Relaxed point defects in Na2ZrO3 (C2/m)

Each is one defect in a periodic cell, named by the atoms that it adds and removes. Nearby atoms may have rearranged, and its site needn't be the most stable one. Unless it was free, the lattice is the bulk crystal's, which may come from another functional.

O in place of one Na atom (Na23O37Zr12, charge -1), loosely relaxed in r2SCAN:
72
Lattice="0 -9.7201 0 -8.4395 -4.8601 0.032 3.7946 0 -10.9031" pbc="T T T"
Zr -4.637 -8.133 -10.861
Zr -1.813 -6.516 -10.871
Zr -4.623 -11.408 -10.775
Na -1.82 -9.752 -10.843
Zr 1.009 -8.153 -10.799
Na -4.646 -4.87 -10.771
O -0.769 -11.564 -9.766
O 1.676 -9.87 -9.762
O 1.77 -6.203 -9.816
O 2.027 -3.097 -9.765
O -3.458 -12.814 -9.747
O -3.903 -9.765 -9.657
O -0.762 -7.946 -9.681
O -3.591 -6.687 -9.706
O -1.083 -4.88 -9.739
O 2.439 -7.421 -9.29
Na -2.848 -4.798 -8.19
Na 0.067 -3.341 -8.191
Na -2.814 -11.299 -8.118
Na -5.585 -9.724 -8.1
Na 0.131 -9.675 -8.101
Na -2.777 -8.192 -8.116
Na 0.022 -6.399 -8.122
Na -5.583 -6.318 -8.136
O -1.642 -9.734 -6.574
O 1.156 -4.872 -6.597
O -1.949 -3.087 -6.58
O 0.861 -1.811 -6.583
O -4.726 -11.456 -6.474
O -4.768 -7.936 -6.55
O 0.803 -7.918 -6.528
O -1.958 -6.685 -6.535
O -4.418 -4.908 -6.525
Zr -3.739 -12.968 -5.453
Na 1.909 -9.722 -5.506
Zr 1.904 -6.517 -5.471
Na -3.715 -9.722 -5.381
Zr -6.532 -8.11 -5.394
Zr -0.908 -8.104 -5.38
Zr -3.721 -6.5 -5.386
Na -0.912 -4.88 -5.421
Zr -0.92 -1.643 -5.43
O -5.51 -12.822 -4.273
O -2.673 -11.54 -4.265
O 0.127 -3.083 -4.28
O -5.812 -9.733 -4.233
O -0.171 -9.749 -4.241
O -2.685 -7.95 -4.218
O -5.507 -6.672 -4.241
O 0.127 -6.666 -4.24
O -2.976 -4.877 -4.226
Na -7.476 -13.062 -2.68
Na -4.663 -11.261 -2.738
Na -7.484 -9.785 -2.67
Na -1.85 -9.727 -2.678
Na -4.668 -8.204 -2.665
Na -7.484 -6.431 -2.669
Na -1.854 -6.419 -2.657
Na -4.712 -4.877 -2.742
Na -1.83 -3.346 -2.746
O -3.858 -3.067 -1.225
O -1.007 -1.829 -1.157
O -6.706 -11.526 -1.104
O -3.541 -9.703 -1.131
O -6.648 -7.97 -1.1
O -1.053 -7.915 -1.08
O -3.869 -6.704 -1.119
O -6.363 -4.904 -1.149
O -0.7 -4.877 -1.149
Na -2.857 -4.803 -0.206
Zr -5.599 -3.263 -0.009
Zr -2.802 -1.666 -0.011

O in place of one Na atom (Na23O37Zr12, charge -3), loosely relaxed in r2SCAN:
72
Lattice="0 -9.7201 0 -8.4395 -4.8601 0.032 3.7946 0 -10.9031" pbc="T T T"
Zr 1.012 -8.096 -10.878
Zr -4.647 -11.369 -10.841
Na -4.641 -4.844 -10.804
O -3.533 -12.759 -9.784
O -0.774 -11.532 -9.801
O 1.682 -9.753 -9.815
O -0.786 -7.909 -9.778
O -3.584 -6.658 -9.758
O 1.982 -6.571 -9.85
O -1.074 -4.856 -9.78
O 2.039 -3.052 -9.788
O -3.892 -9.711 -9.73
Na 0.075 -6.317 -8.275
Na -2.744 -4.85 -8.212
Na 0.038 -3.274 -8.172
Na -2.827 -11.209 -8.109
Na -5.498 -9.696 -8.078
Na -2.8 -8.176 -8.072
Na -5.598 -6.242 -8.061
Na 0.238 -9.552 -8.024
O -5.713 -13.074 -6.738
O 0.419 -7.742 -6.692
O 1.145 -4.872 -6.707
O -1.981 -3.094 -6.683
O -1.649 -9.749 -6.589
O -4.807 -7.948 -6.551
O -4.179 -5.14 -6.646
O 0.841 -1.81 -6.613
O -4.532 -11.094 -6.473
O -2.039 -6.741 -6.506
Zr -3.944 -12.993 -5.724
Zr 1.937 -6.672 -5.736
Na -0.956 -4.916 -5.492
Zr 1.89 -3.318 -5.459
Zr -1.003 -1.678 -5.46
Na 1.87 -0.067 -5.466
Zr -0.955 -8.098 -5.353
Zr -3.741 -6.516 -5.327
Na -3.695 -9.654 -5.238
O -2.666 -11.522 -4.287
O -0.154 -9.78 -4.262
O -5.831 -9.707 -4.257
O 0.131 -6.699 -4.265
O 0.076 -3.137 -4.319
O -5.49 -12.761 -4.216
O -5.582 -6.671 -4.231
O -3.018 -4.885 -4.237
O -2.711 -7.97 -4.122
Na -4.625 -11.244 -2.852
Na -7.408 -13.033 -2.772
Na 0.915 -4.989 -2.831
Na -4.713 -4.78 -2.792
Na -1.897 -3.354 -2.836
Na 0.943 -1.581 -2.802
Na -1.84 -9.75 -2.723
Na -4.717 -8.208 -2.711
Na -1.852 -6.395 -2.704
O -6.665 -11.499 -1.153
O -3.559 -9.716 -1.193
O -3.857 -6.668 -1.16
O -6.366 -4.858 -1.177
O -0.711 -4.864 -1.174
O -3.841 -3.072 -1.196
O -1.022 -1.798 -1.181
O -6.655 -7.93 -1.146
O -1.013 -7.95 -1.13
Na -2.806 -4.843 -0.06
Zr -5.618 -12.931 -0.045
Zr -2.811 -11.341 -0.04
Na -5.614 -9.721 0.017
Zr -5.622 -6.483 -0.028
Zr 0.008 -3.229 -0.031

O in place of one Na atom (Na23O37Zr12, charge +2, atomic moments summing to 0.9 μB), loosely relaxed in r2SCAN:
72
Lattice="0 -9.7201 0 -8.4395 -4.8601 0.032 3.7946 0 -10.9031" pbc="T T T"
Na -1.785 -9.729 -10.871
Zr -1.808 -6.507 -10.877
Zr 1.018 -1.697 -10.885
Na -4.636 -4.839 -10.79
O -3.472 -12.758 -9.803
O -0.753 -11.547 -9.77
O 1.69 -9.783 -9.784
O 2.045 -3.089 -9.751
O -3.874 -9.733 -9.702
O -0.732 -7.927 -9.707
O -3.568 -6.666 -9.72
O -1.044 -4.877 -9.728
O 2.243 -6.729 -9.143
Na -2.629 -11.258 -8.254
Na -2.768 -8.19 -8.158
O 2.843 -7.486 -8.177
Na -2.871 -4.795 -8.209
Na 2.844 -4.595 -8.177
Na 0.019 -3.332 -8.166
Na 2.84 -1.409 -8.175
Na 0.121 -9.655 -8.113
Na -0.121 -6.397 -8.065
O -4.995 -11.588 -7.174
O -1.706 -9.736 -6.595
O -4.797 -7.95 -6.573
O 1.121 -4.874 -6.618
O -2.019 -3.068 -6.613
O 0.816 -1.807 -6.602
O 0.724 -7.901 -6.521
O -1.998 -6.687 -6.549
O -4.443 -4.923 -6.538
Na 1.883 -9.7 -5.531
Na -3.767 -9.723 -5.384
Zr -1.005 -8.159 -5.411
Zr -3.773 -6.559 -5.437
Zr 1.671 -6.473 -5.375
Na -0.967 -4.871 -5.45
Zr -3.682 -3.39 -5.39
Zr 1.856 -3.217 -5.439
Zr -0.945 -1.645 -5.445
O -5.488 -12.696 -4.457
O -2.746 -11.529 -4.326
O -0.211 -9.753 -4.267
O -5.83 -9.741 -4.296
O -5.54 -6.666 -4.265
O 0.082 -3.09 -4.297
O -2.731 -7.951 -4.222
O 0.063 -6.638 -4.207
O -2.985 -4.863 -4.235
Na -4.674 -11.276 -2.763
Na -7.484 -13.112 -2.696
Na -1.893 -9.824 -2.738
Na -4.692 -8.188 -2.712
Na -1.869 -6.417 -2.654
Na -4.651 -4.965 -2.684
Na 0.948 -4.795 -2.725
Na -1.852 -3.328 -2.711
Na 0.946 -1.549 -2.724
O -6.607 -11.496 -1.214
O -3.562 -9.724 -1.189
O -6.333 -4.891 -1.151
O -3.813 -3.091 -1.198
O -1.006 -1.806 -1.153
O -6.627 -7.949 -1.123
O -3.798 -6.668 -1.094
O -0.716 -4.881 -1.124
O -1.058 -7.835 -0.955
Zr -8.213 -11.329 -0.045
Zr -2.867 -8.254 -0.03
Zr -8.396 -8.077 0.02
Na -2.779 -4.862 -0.036
Zr -5.536 -3.296 -0.007

O in place of one Na atom (Na23O37Zr12, charge -2, atomic moments summing to 0.9 μB), loosely relaxed in r2SCAN:
72
Lattice="0 -9.7201 0 -8.4395 -4.8601 0.032 3.7946 0 -10.9031" pbc="T T T"
Zr 1.001 -8.105 -10.867
Zr 3.782 -6.516 -10.88
Na -4.653 -4.855 -10.814
O -3.543 -12.767 -9.791
O -0.784 -11.537 -9.79
O 1.668 -9.768 -9.801
O 1.974 -6.582 -9.849
O -1.103 -4.869 -9.754
O 2.027 -3.067 -9.785
O -3.903 -9.725 -9.728
O -0.796 -7.937 -9.749
O -3.605 -6.667 -9.742
Na 0.072 -6.422 -8.205
Na -2.853 -4.824 -8.208
Na 0.022 -3.321 -8.188
Na -2.844 -11.237 -8.135
Na -5.537 -9.731 -8.118
Na 0.094 -9.647 -8.115
Na -2.811 -8.183 -8.09
Na -5.594 -6.317 -8.13
O -5.428 -12.66 -7.014
O 1.145 -4.891 -6.685
O -1.979 -3.093 -6.663
O -1.663 -9.737 -6.574
O 0.617 -7.934 -6.608
O -4.364 -5.074 -6.581
O 0.838 -1.824 -6.622
O -4.784 -7.943 -6.547
O -1.996 -6.711 -6.522
O -4.497 -11.028 -6.408
Zr 1.941 -6.587 -5.656
Zr -3.835 -12.965 -5.637
Na 1.9 -9.714 -5.619
Na -0.936 -4.895 -5.478
Zr 1.9 -3.285 -5.458
Zr -0.969 -1.653 -5.451
Zr -0.931 -8.102 -5.364
Zr -3.739 -6.508 -5.35
Na -3.665 -9.617 -5.181
O -5.507 -12.796 -4.305
O -2.678 -11.556 -4.3
O -0.17 -9.773 -4.258
O -5.844 -9.731 -4.273
O 0.156 -6.674 -4.301
O -3.013 -4.852 -4.27
O 0.097 -3.113 -4.321
O -5.558 -6.677 -4.242
O -2.686 -7.93 -4.138
Na -7.44 -13.049 -2.757
Na -4.666 -11.279 -2.812
Na 0.923 -4.962 -2.802
Na -4.711 -4.817 -2.774
Na -1.882 -3.346 -2.802
Na 0.954 -1.568 -2.78
Na -1.828 -9.733 -2.687
Na -4.716 -8.202 -2.685
Na -1.868 -6.391 -2.676
O -6.671 -11.519 -1.169
O -3.567 -9.728 -1.195
O -6.369 -4.877 -1.171
O -0.723 -4.87 -1.185
O -3.853 -3.082 -1.2
O -1.033 -1.806 -1.181
O -1.026 -7.961 -1.135
O -6.664 -7.936 -1.141
O -3.869 -6.676 -1.146
Zr -5.626 -12.948 -0.038
Zr -2.822 -11.353 -0.04
Na -5.63 -9.735 0.003
Zr -5.627 -6.497 0.001
Na -2.823 -4.854 -0.04
Zr -0.002 -3.243 -0.031

O in place of one Zr atom (Na24O37Zr11, charge -2), loosely relaxed in r2SCAN:
72
Lattice="0 -9.7201 0 -8.4395 -4.8601 0.032 3.7946 0 -10.9031" pbc="T T T"
Zr -1.813 -6.487 -10.832
O 1.723 -9.699 -9.751
O -0.803 -11.507 -9.737
O -4.909 -11.322 -9.719
O -0.749 -7.911 -9.723
O -3.567 -6.644 -9.723
O 2.118 -6.566 -9.662
O -1.003 -4.916 -9.72
O 2.003 -3.083 -9.746
O -3.502 -13.058 -9.592
O -3.887 -9.534 -9.569
Na -2.901 -11.282 -8.282
Na 0.002 -9.676 -8.26
Na -5.466 -13.094 -8.226
Na -2.744 -8.136 -8.164
Na -5.526 -6.414 -8.238
Na 0.031 -6.396 -8.16
Na -2.718 -4.917 -8.157
Na 0.025 -3.335 -8.238
Na -5.571 -9.628 -8.119
O -4.78 -11.502 -6.586
O -1.658 -9.689 -6.629
O -4.781 -7.905 -6.567
O 0.846 -7.908 -6.59
O -1.954 -6.629 -6.568
O -4.465 -4.864 -6.604
O 1.156 -4.851 -6.609
O -1.955 -3.064 -6.608
O 0.86 -1.785 -6.633
Zr -3.733 -12.945 -5.467
Zr -0.916 -11.329 -5.513
Na -3.74 -9.705 -5.459
Na 1.891 -9.709 -5.459
Zr -6.537 -11.351 -5.413
Zr -0.919 -8.081 -5.425
Zr -3.734 -6.479 -5.413
Na -0.91 -4.845 -5.399
Zr 1.876 -3.218 -5.447
O -5.484 -12.787 -4.314
O -2.693 -11.493 -4.339
O -5.814 -9.707 -4.27
O -0.189 -9.72 -4.314
O -2.705 -7.926 -4.305
O 0.131 -6.656 -4.292
O -5.512 -6.643 -4.274
O -3.005 -4.838 -4.289
O 0.114 -3.017 -4.337
Na -1.901 -9.799 -2.762
Na -1.886 -3.253 -2.752
Na -4.652 -11.299 -2.702
Na -4.757 -8.186 -2.672
Na -4.659 -4.839 -2.66
Na 0.927 -1.529 -2.689
Na -1.771 -6.366 -2.606
Na -7.437 -9.906 -2.539
Na 0.777 -8.12 -2.547
O -0.833 -4.62 -1.354
O -6.399 -11.562 -1.282
O -1.212 -8.172 -1.349
O -3.614 -9.756 -1.175
O -3.83 -6.664 -1.173
O -6.361 -4.886 -1.156
O -6.652 -7.95 -1.143
O -3.788 -3.095 -1.142
O -1.054 -1.736 -1.149
Zr -2.748 -8.175 -0.182
Na -2.757 -4.885 -0.079
Zr -0.039 -3.333 -0.12
Zr -5.733 -12.892 -0.036
Na -5.699 -9.766 0.022
Na -0.009 -9.683 -0.03
Zr -2.818 -1.685 0.006

O in place of one Zr atom (Na24O37Zr11, charge -4), loosely relaxed in r2SCAN:
72
Lattice="0 -9.7201 0 -8.4395 -4.8601 0.032 3.7946 0 -10.9031" pbc="T T T"
Na -1.87 -9.769 -10.879
Na 1.103 -4.922 -10.892
Zr -1.806 -6.498 -10.828
O 2.603 -6.754 -10.315
O -0.743 -11.505 -9.719
O 1.771 -9.704 -9.73
O -0.865 -7.978 -9.74
O -3.568 -6.559 -9.737
O -0.988 -4.925 -9.724
O 2.046 -3.083 -9.727
O -3.36 -13.023 -9.57
O -3.783 -9.457 -9.546
O 1.55 -6.613 -9.258
Na -5.346 -12.944 -8.443
Na -2.837 -11.2 -8.391
Na 0.011 -9.657 -8.303
Na -5.499 -6.378 -8.268
Na 2.833 -4.924 -8.325
Na 0.101 -3.35 -8.288
Na -2.742 -8.101 -8.193
Na -2.722 -4.893 -8.203
Na -0.167 -6.432 -8.099
O -4.773 -11.501 -6.608
O -1.633 -9.682 -6.607
O -4.77 -7.881 -6.556
O -4.449 -4.857 -6.608
O 1.149 -4.841 -6.588
O -1.929 -3.072 -6.602
O 0.878 -1.78 -6.623
O 0.82 -7.916 -6.538
O -1.943 -6.625 -6.539
Zr -3.716 -12.944 -5.492
Zr -0.9 -11.336 -5.519
Na -3.73 -9.706 -5.504
Zr 1.89 -6.487 -5.471
Na -6.535 -14.56 -5.433
Zr -6.537 -8.083 -5.416
Zr -0.911 -8.089 -5.371
Zr -3.73 -6.465 -5.403
Na -0.903 -4.839 -5.36
O -2.688 -11.492 -4.352
O -5.465 -12.769 -4.347
O -5.787 -9.712 -4.285
O -0.18 -9.737 -4.308
O -2.72 -7.931 -4.312
O -5.5 -6.637 -4.271
O 0.139 -6.643 -4.269
O -2.996 -4.826 -4.29
O 0.134 -3.011 -4.341
Na -4.633 -11.312 -2.673
Na -1.929 -9.856 -2.739
Na -1.862 -3.245 -2.706
Na -4.686 -8.19 -2.615
Na -4.595 -4.828 -2.598
Na 0.896 -1.531 -2.624
Na -7.384 -9.891 -2.492
Na 0.783 -8.124 -2.491
Na -1.732 -6.355 -2.482
O -1.238 -8.273 -1.462
O -0.781 -4.585 -1.372
O -6.358 -11.566 -1.299
O -6.614 -7.939 -1.164
O -3.806 -6.643 -1.156
O -6.338 -4.876 -1.176
O -3.719 -3.111 -1.156
O -3.599 -9.77 -1.147
O -1.022 -1.719 -1.148
Zr -2.647 -8.068 -0.075
Na -8.409 -14.493 -0.004
Zr -5.715 -12.892 0.014
Zr -8.397 -8.263 0.008
Zr -2.774 -1.652 -0.041

O in place of one Zr atom (Na24O37Zr11, charge -6), loosely relaxed in r2SCAN:
72
Lattice="0 -9.7201 0 -8.4395 -4.8601 0.032 3.7946 0 -10.9031" pbc="T T T"
Zr -1.956 -12.899 -10.859
Zr 1.005 -11.322 -10.889
Na -1.787 -9.734 -10.866
Na 1.028 -4.852 -10.856
Zr -4.587 -8.267 -10.801
Zr -1.685 -6.547 -10.778
Na -4.504 -5.056 -10.727
O -0.709 -11.468 -9.685
O 1.777 -9.766 -9.717
O -0.973 -4.943 -9.672
O 2.048 -3.093 -9.687
O -0.954 -7.996 -9.613
O -3.554 -6.643 -9.625
O 1.609 -6.595 -9.593
O -3.813 -9.532 -9.478
O -3.071 -12.954 -9.28
Na -5.159 -12.671 -8.756
Na 2.712 -4.976 -8.381
Na -2.62 -11.09 -8.322
Na 0.089 -9.533 -8.263
Na 0.036 -3.355 -8.266
Na -0.008 -6.502 -8.152
Na -5.552 -6.354 -8.244
Na -2.716 -8.127 -8.134
Na -2.657 -4.991 -8.139
O -4.833 -11.513 -6.624
O -1.635 -9.694 -6.556
O -4.883 -7.857 -6.607
O 1.123 -4.856 -6.573
O -4.489 -4.845 -6.637
O 0.839 -1.785 -6.594
O -1.938 -6.586 -6.477
O -1.924 -3.087 -6.538
O 0.721 -7.93 -6.422
Na -3.81 -9.749 -5.63
Zr -3.761 -12.938 -5.529
Zr -0.919 -11.324 -5.495
Zr -3.789 -6.469 -5.479
Na 1.853 -9.694 -5.449
Zr 1.844 -6.513 -5.449
Na -0.925 -4.83 -5.376
Zr 1.871 -3.232 -5.41
Zr -1.002 -8.069 -5.135
O -2.957 -8.06 -4.576
O -5.482 -12.777 -4.346
O -2.732 -11.506 -4.342
O -0.195 -9.771 -4.256
O -5.809 -9.721 -4.289
O -5.539 -6.618 -4.28
O -3.067 -4.829 -4.303
O 0.112 -3.025 -4.291
O 0.108 -6.56 -4.23
Na -4.644 -11.309 -2.661
Na -1.896 -10.036 -2.7
Na -1.856 -3.187 -2.651
Na -4.26 -8.16 -2.638
Na -1.989 -5.924 -2.574
Na -4.733 -4.766 -2.599
Na -7.484 -6.378 -2.53
Na -7.333 -9.786 -2.446
O -1.821 -7.974 -2.27
Na 0.401 -7.802 -2.133
O -0.773 -4.584 -1.309
O -6.326 -11.494 -1.245
O -3.554 -9.826 -1.153
O -6.622 -7.951 -1.092
O -3.863 -6.511 -1.148
O -6.381 -4.865 -1.08
O -3.744 -3.111 -1.142
O -0.99 -1.723 -1.127
Zr -2.296 -7.979 -0.211
O -0.414 -7.938 -0.143

O in place of one Zr atom (Na24O37Zr11, charge -1, atomic moments summing to 0.9 μB), loosely relaxed in r2SCAN:
72
Lattice="0 -9.7201 0 -8.4395 -4.8601 0.032 3.7946 0 -10.9031" pbc="T T T"
Zr 0.955 -1.657 -10.857
Zr -1.81 -6.514 -10.819
O -4.797 -11.137 -10.188
O 2.028 -3.054 -9.759
O -0.795 -11.498 -9.724
O -4.133 -9.935 -9.679
O 1.743 -9.679 -9.739
O -0.751 -7.93 -9.708
O -3.572 -6.758 -9.706
O 2.321 -6.422 -9.686
O -1.029 -4.922 -9.701
O -3.447 -13.039 -9.547
Na -5.463 -13.046 -8.237
Na -2.8 -11.333 -8.201
Na 0.039 -9.657 -8.216
Na -5.54 -6.39 -8.202
Na -0.017 -3.338 -8.191
Na -2.757 -8.162 -8.11
Na -0.052 -6.393 -8.104
Na -2.72 -4.938 -8.119
Na 2.784 -4.701 -8.119
O -4.777 -11.502 -6.603
O -1.663 -9.702 -6.63
O -4.783 -7.916 -6.572
O 0.839 -7.906 -6.598
O -1.955 -6.639 -6.569
O -4.466 -4.866 -6.606
O 1.13 -4.852 -6.597
O -1.949 -3.077 -6.596
O 0.854 -1.79 -6.626
Zr -3.74 -12.95 -5.463
Zr -0.914 -11.337 -5.491
Na 1.891 -9.708 -5.466
Zr -6.54 -11.354 -5.42
Na -3.744 -9.713 -5.444
Zr -0.922 -8.086 -5.414
Zr -3.734 -6.482 -5.409
Na -0.917 -4.85 -5.374
Zr 1.866 -3.221 -5.433
O -5.488 -12.786 -4.31
O -2.701 -11.494 -4.333
O -5.82 -9.714 -4.267
O -0.188 -9.722 -4.308
O -2.703 -7.925 -4.292
O 0.131 -6.664 -4.288
O -5.513 -6.646 -4.27
O -3.013 -4.842 -4.282
O 0.115 -3.019 -4.315
Na -1.893 -9.785 -2.755
Na -1.918 -3.25 -2.771
Na -4.658 -11.295 -2.708
Na -4.737 -8.189 -2.691
Na -7.462 -6.369 -2.697
Na -4.661 -4.847 -2.664
Na -7.454 -9.913 -2.554
Na 0.786 -8.12 -2.562
Na -1.781 -6.362 -2.613
O -0.85 -4.595 -1.371
O -1.189 -8.15 -1.314
O -6.411 -11.57 -1.249
O -3.604 -9.742 -1.159
O -1.041 -1.715 -1.164
O -6.652 -7.967 -1.136
O -3.833 -6.664 -1.142
O -6.359 -4.895 -1.131
O -3.784 -3.075 -1.12
Zr -2.739 -8.175 -0.171
Zr -0.089 -3.241 -0.21
Zr -5.694 -12.914 -0.052
Na -2.76 -4.87 -0.069
Na -8.43 -14.523 0.021
Na -5.685 -9.772 -0.012

O in place of one Zr atom (Na24O37Zr11, charge -3, atomic moments summing to 0.9 μB), loosely relaxed in r2SCAN:
72
Lattice="0 -9.7201 0 -8.4395 -4.8601 0.032 3.7946 0 -10.9031" pbc="T T T"
Na -1.879 -9.766 -10.871
Zr -1.814 -6.478 -10.837
O 2.804 -6.956 -10.205
O -0.769 -11.506 -9.729
O 1.735 -9.703 -9.72
O -0.805 -7.952 -9.746
O -3.552 -6.564 -9.734
O -0.988 -4.917 -9.717
O 2.032 -3.076 -9.723
O -3.424 -13.024 -9.572
O -3.794 -9.464 -9.555
O 1.7 -6.509 -9.43
Na -2.887 -11.218 -8.357
Na -5.427 -13.077 -8.27
Na -0.011 -9.695 -8.275
Na 2.874 -4.829 -8.255
Na 0.07 -3.335 -8.263
Na -2.723 -8.099 -8.192
Na -5.499 -6.399 -8.244
Na -2.711 -4.899 -8.18
Na -0.085 -6.421 -8.122
O -4.773 -11.503 -6.613
O -1.635 -9.686 -6.61
O -4.771 -7.889 -6.559
O 0.844 -7.913 -6.572
O -1.937 -6.624 -6.556
O -4.454 -4.86 -6.603
O 1.165 -4.845 -6.601
O -1.936 -3.064 -6.599
O 0.877 -1.779 -6.624
Zr -3.72 -12.941 -5.477
Zr -0.896 -11.334 -5.514
Na -3.727 -9.705 -5.495
Na -6.534 -14.563 -5.417
Zr -6.532 -11.347 -5.43
Zr -0.909 -8.085 -5.399
Zr -3.722 -6.473 -5.409
Na -0.902 -4.841 -5.389
Zr 1.895 -3.217 -5.444
O -5.468 -12.773 -4.327
O -2.685 -11.489 -4.346
O -5.793 -9.708 -4.279
O -0.179 -9.724 -4.305
O -2.704 -7.928 -4.31
O -5.494 -6.64 -4.272
O 0.146 -6.646 -4.288
O -2.993 -4.829 -4.29
O 0.13 -3.02 -4.334
Na -1.92 -9.833 -2.759
Na -4.641 -11.293 -2.688
Na -1.849 -3.244 -2.715
Na -4.706 -8.179 -2.642
Na -1.772 -6.338 -2.57
Na -4.624 -4.825 -2.636
Na 0.898 -1.539 -2.638
Na -7.41 -9.889 -2.505
Na 0.804 -8.123 -2.541
O -1.239 -8.203 -1.444
O -6.383 -11.559 -1.286
O -0.807 -4.622 -1.327
O -6.617 -7.938 -1.152
O -3.784 -6.649 -1.152
O -6.343 -4.87 -1.171
O -3.755 -3.085 -1.156
O -1.04 -1.706 -1.15
O -3.588 -9.743 -1.149
Zr -2.716 -8.139 -0.104
Na -2.747 -4.857 -0.05
Na -8.421 -14.503 0.018
Zr -5.727 -12.88 0.002
Zr -8.403 -8.262 0.011
Zr -2.768 -1.677 -0.021

O in place of one Zr atom (Na24O37Zr11, charge -5, atomic moments summing to 0.9 μB), loosely relaxed in r2SCAN:
72
Lattice="0 -9.7201 0 -8.4395 -4.8601 0.032 3.7946 0 -10.9031" pbc="T T T"
Zr -1.942 -12.88 -10.854
Na -1.842 -9.744 -10.86
Na 1.044 -4.857 -10.857
Zr -4.609 -8.255 -10.83
Zr -1.757 -6.503 -10.797
Na -4.544 -4.96 -10.741
O -0.74 -11.486 -9.677
O 1.753 -9.73 -9.703
O -0.868 -7.978 -9.706
O -3.558 -6.606 -9.659
O -0.991 -4.919 -9.686
O 2.044 -3.074 -9.696
O -3.801 -9.495 -9.514
O 1.62 -6.6 -9.522
O -3.24 -12.99 -9.404
Na -5.29 -12.821 -8.616
Na 2.759 -4.991 -8.38
Na -2.736 -11.153 -8.336
Na 0.044 -9.589 -8.27
Na 0.086 -3.351 -8.27
Na -2.723 -8.117 -8.174
Na -0.039 -6.459 -8.155
Na -5.54 -6.367 -8.233
Na -2.679 -4.938 -8.15
O -4.788 -11.499 -6.603
O -1.628 -9.689 -6.593
O -4.809 -7.872 -6.566
O -4.46 -4.853 -6.607
O 1.15 -4.846 -6.565
O -1.916 -3.077 -6.566
O 0.872 -1.784 -6.593
O 0.801 -7.923 -6.496
O -1.935 -6.613 -6.522
Zr -3.732 -12.939 -5.51
Zr -0.899 -11.329 -5.499
Na -3.757 -9.719 -5.542
Na 1.891 -9.695 -5.446
Zr -6.532 -8.089 -5.384
Zr -3.755 -6.47 -5.431
Zr 1.881 -6.499 -5.447
Na -0.905 -4.835 -5.383
Zr -0.936 -8.084 -5.306
O -2.809 -7.985 -4.428
O -5.458 -12.774 -4.341
O -2.7 -11.502 -4.344
O -5.79 -9.718 -4.271
O -0.193 -9.748 -4.282
O -5.509 -6.625 -4.258
O 0.121 -6.613 -4.264
O -3.016 -4.829 -4.286
O 0.132 -3.016 -4.312
Na -4.654 -11.311 -2.654
Na -1.933 -9.999 -2.723
Na -1.869 -3.2 -2.656
Na -4.455 -8.171 -2.605
Na -7.506 -6.373 -2.55
Na -1.911 -6.036 -2.572
Na -4.693 -4.766 -2.596
Na -7.356 -9.829 -2.437
Na 0.524 -7.935 -2.229
O -1.726 -8.048 -1.987
O -6.333 -11.521 -1.258
O -0.792 -4.567 -1.323
O -3.613 -9.809 -1.128
O -6.629 -7.931 -1.115
O -3.867 -6.54 -1.133
O -6.382 -4.853 -1.109
O -3.74 -3.103 -1.132
O -1.014 -1.694 -1.121
O -0.531 -7.824 -0.263
Zr -2.521 -7.955 -0.066
Zr -2.803 -11.32 0

O in place of one Zr atom (Na24O37Zr11, charge +1, atomic moments summing to 0.8 μB), loosely relaxed in r2SCAN:
72
Lattice="0 -9.7201 0 -8.4395 -4.8601 0.032 3.7946 0 -10.9031" pbc="T T T"
Zr 0.719 -8.228 -10.877
Zr -1.894 -6.412 -10.874
Zr 1.013 -1.687 -10.869
O 3.257 -6.914 -10.825
Na -4.628 -4.856 -10.82
O 2.242 -6.717 -9.919
O -0.774 -11.479 -9.761
O 2.031 -3.058 -9.758
O 1.714 -9.674 -9.744
O -0.811 -7.945 -9.67
O -3.578 -6.653 -9.698
O -1.07 -4.882 -9.699
O -3.491 -12.974 -9.58
O -3.816 -9.503 -9.59
Na -2.815 -11.239 -8.172
Na 0.003 -3.313 -8.17
Na -5.56 -13.112 -8.118
Na 0.042 -9.751 -8.119
Na -5.541 -9.639 -8.106
Na -2.741 -8.131 -8.083
Na -5.563 -6.423 -8.135
Na -2.722 -4.924 -8.07
Na -0.145 -6.359 -8.022
O -4.784 -11.518 -6.616
O -1.655 -9.703 -6.594
O -4.758 -7.921 -6.561
O 0.842 -7.913 -6.62
O -4.463 -4.876 -6.591
O 1.155 -4.861 -6.637
O -1.957 -3.063 -6.61
O 0.857 -1.784 -6.619
O -1.953 -6.638 -6.549
Zr -3.731 -12.953 -5.45
Na 1.893 -9.719 -5.457
Zr 1.901 -6.483 -5.47
Zr -0.919 -1.63 -5.475
Na -3.738 -9.714 -5.444
Zr -0.913 -8.094 -5.398
Zr -3.734 -6.487 -5.397
Na -0.911 -4.848 -5.389
Zr 1.889 -3.233 -5.445
O -5.496 -12.787 -4.303
O -2.702 -11.503 -4.312
O -5.815 -9.721 -4.273
O -0.185 -9.719 -4.265
O 0.141 -6.667 -4.278
O -5.511 -6.647 -4.265
O -3 -4.845 -4.27
O 0.119 -3.043 -4.316
O -2.674 -7.914 -4.225
Na -4.651 -11.267 -2.757
Na -1.947 -9.857 -2.823
Na -1.861 -3.271 -2.776
Na 0.955 -1.534 -2.765
Na -7.381 -13.032 -2.735
Na -4.729 -8.164 -2.721
Na -1.811 -6.295 -2.693
Na -4.673 -4.848 -2.727
Na -7.462 -9.885 -2.609
O -6.441 -11.57 -1.262
O -0.812 -4.654 -1.275
O -3.572 -9.703 -1.193
O -6.366 -4.865 -1.155
O -1.032 -1.688 -1.157
O -6.641 -7.908 -1.143
O -3.823 -6.669 -1.084
O -3.781 -3.077 -1.143
O -0.974 -7.758 -0.908
Zr -5.6 -12.865 -0.078
Zr -0.022 -3.249 -0.141
Na -5.765 -9.79 -0.024
Na -2.766 -4.864 -0.048
